Relaxed structures from a DFT study of perovskite CaTiO3 with 2 interstitial H and 1 Ca vacancy in 8 formula units; lowest arrangement found, stress-free

They can include metastable forms, forms that only their symmetry keeps from distorting, and reference structures, such as a clean host or a free molecule. Many lattices were held, and may come from another functional. Learned potentials proposed many of the starting structures, and made any amorphous part.

A crystal, started in the perovskite structure (7 Ca, 2 H, 24 O and 8 Ti atoms), loosely relaxed in PBEsol with the lattice free:
41
Lattice="7.5869 -0.001 0.0021 -0.001 7.6789 -0.0658 0.0021 -0.0658 7.5916" pbc="T T T"
O 1.598 1.596 0.025
O 5.979 1.591 0.03
O 2.122 6.195 -0.031
O 5.463 6.19 -0.029
Ca 0.006 3.612 0.127
Ca 0.005 7.507 0.064
H 2.694 3.832 0.559
H 4.869 3.816 0.576
O 2.254 3.834 1.435
O 5.319 3.829 1.445
O 7.581 5.519 1.479
O 3.783 1.451 1.765
Ti 1.896 5.826 1.938
Ti 5.731 5.812 1.933
Ti 1.922 1.815 1.978
Ti 5.738 1.826 1.995
O 7.576 2.348 2.117
O 3.788 6.047 2.202
O 1.515 -0.003 2.287
O 6.062 -0.005 2.295
Ca 3.798 3.983 3.63
O 1.625 5.339 3.698
O 5.96 5.334 3.7
Ca 3.809 0.116 3.841
O 2.171 2.285 3.769
O 5.402 2.274 3.774
Ca 0.006 7.446 4.045
Ca 0.008 3.675 4.058
O 3.796 5.535 5.347
O 2.085 -0.025 5.368
O 5.512 -0.029 5.375
O 0.001 1.714 5.367
Ti 1.92 1.847 5.763
Ti 5.683 1.846 5.769
Ti 1.939 5.639 5.787
Ti 5.656 5.637 5.791
O 0.002 5.991 5.83
O 3.795 1.961 5.968
O 1.611 3.807 6.003
O 5.986 3.803 6.004
Ca 3.805 0.061 7.463

A crystal, started in the perovskite structure (7 Ca, 2 H, 24 O and 8 Ti atoms), relaxed in PBEsol with the lattice free:
41
Lattice="7.6066 -0.0016 -0.064 -0.0016 7.5922 0.0065 -0.0642 0.0065 7.6498" pbc="T T T"
Ca 3.644 0.055 0.166
Ca 7.506 0.067 0.255
O 5.556 0.008 1.472
O 3.815 2.092 1.475
O 3.811 5.527 1.469
O 1.608 3.821 1.626
Ti 1.883 5.72 1.851
Ti 5.65 1.946 1.987
Ti 1.961 1.967 2.004
Ti 5.606 5.715 1.986
O 0.01 1.668 2.169
O 5.904 3.815 2.204
O 0.042 5.969 2.238
O 2.219 7.584 2.196
Ca 0.137 3.808 3.688
Ca 7.426 0.048 3.832
O 5.461 1.516 3.773
O 2.169 2.251 3.803
H 2.754 4.379 3.845
O 2.275 5.237 3.824
O 5.449 6.109 3.781
Ca 3.667 0.036 4.027
H 4.844 3.793 4.43
O 5.264 3.812 5.314
O 1.666 7.555 5.279
O -0.022 2.243 5.425
O 0.002 5.37 5.42
Ti 5.727 1.851 5.756
Ti 1.914 1.969 5.791
Ti 1.814 5.766 5.8
Ti 5.668 5.788 5.787
O 6.133 0.015 5.956
O 3.797 1.548 5.971
O 3.804 6.059 6.026
O 2.106 3.81 6.165
O 5.933 2.285 7.534
Ca 0.091 3.771 7.504
O 5.972 5.33 7.543
O 1.568 1.561 7.594
Ca 3.968 3.818 7.554
O 1.526 6.066 7.637

A crystal, started in the perovskite structure (7 Ca, 2 H, 24 O and 8 Ti atoms), relaxed in r2SCAN+rVV10 with the lattice free:
41
Lattice="7.6053 -0.0026 -0.0565 -0.0026 7.6095 0.006 -0.0565 0.006 7.6627" pbc="T T T"
Ca 3.652 0.055 0.161
Ca 7.507 0.067 0.252
O 5.559 0.004 1.49
O 3.816 2.089 1.486
O 3.81 5.54 1.478
O 1.62 3.829 1.637
Ti 1.889 5.732 1.851
Ti 5.652 1.949 1.996
Ti 1.965 1.97 2.009
Ti 5.611 5.724 1.995
O 0.012 1.678 2.17
O 5.909 3.821 2.194
O 0.045 5.969 2.247
O 2.207 7.599 2.192
Ca 0.14 3.815 3.695
Ca 7.439 0.047 3.84
O 5.463 1.524 3.782
O 2.172 2.232 3.811
H 2.818 4.462 3.843
O 2.29 5.276 3.831
O 5.445 6.111 3.79
Ca 3.665 0.035 4.025
H 4.805 3.789 4.482
O 5.262 3.817 5.335
O 1.666 7.57 5.308
O -0.021 2.244 5.434
O 0.005 5.385 5.424
Ti 5.727 1.85 5.768
Ti 1.916 1.973 5.8
Ti 1.822 5.776 5.816
Ti 5.676 5.798 5.798
O 6.129 0.011 5.967
O 3.801 1.554 5.985
O 3.806 6.066 6.043
O 2.107 3.817 6.168
Ca 0.092 3.775 7.535
O 1.576 1.575 7.608
O 5.937 2.273 7.55
Ca 3.968 3.822 7.576
O 5.978 5.35 7.557
O 1.528 6.069 7.651

A crystal, started in the perovskite structure (7 Ca, 2 H, 24 O and 8 Ti atoms), relaxed in LDA with the lattice free:
41
Lattice="7.5424 0.0008 -0.0667 0.0008 7.509 0.0061 -0.0672 0.0061 7.5466" pbc="T T T"
Ca 3.598 0.05 0.165
Ca 7.443 0.066 0.259
O 5.497 0.017 1.441
O 3.777 2.077 1.441
O 3.772 5.471 1.436
O 1.575 3.782 1.595
Ti 1.878 5.65 1.835
Ti 5.6 1.923 1.945
Ti 5.569 5.65 1.945
Ti 1.941 1.944 1.957
O 0.006 1.651 2.158
O 5.83 3.779 2.217
O 0.031 5.908 2.213
O 2.197 7.507 2.19
Ca 0.139 3.765 3.628
O 5.41 1.489 3.731
O 5.403 6.063 3.738
Ca 7.355 0.045 3.786
O 2.17 2.277 3.759
H 2.676 4.238 3.801
O 2.261 5.14 3.773
Ca 3.643 0.036 3.975
H 4.85 3.766 4.305
O 5.216 3.776 5.219
O 1.659 7.486 5.192
O -0.002 5.31 5.346
O -0.018 2.227 5.351
Ti 5.667 1.836 5.671
Ti 1.889 1.939 5.692
Ti 1.825 5.694 5.718
Ti 5.64 5.723 5.694
O 6.092 0.02 5.889
O 3.767 1.532 5.906
O 3.768 6 5.949
O 2.089 3.777 6.095
O 5.887 2.283 7.446
Ca 0.096 3.738 7.374
Ca 3.944 3.779 7.431
O 1.545 1.54 7.506
O 5.919 5.262 7.456
O 1.509 6.016 7.535
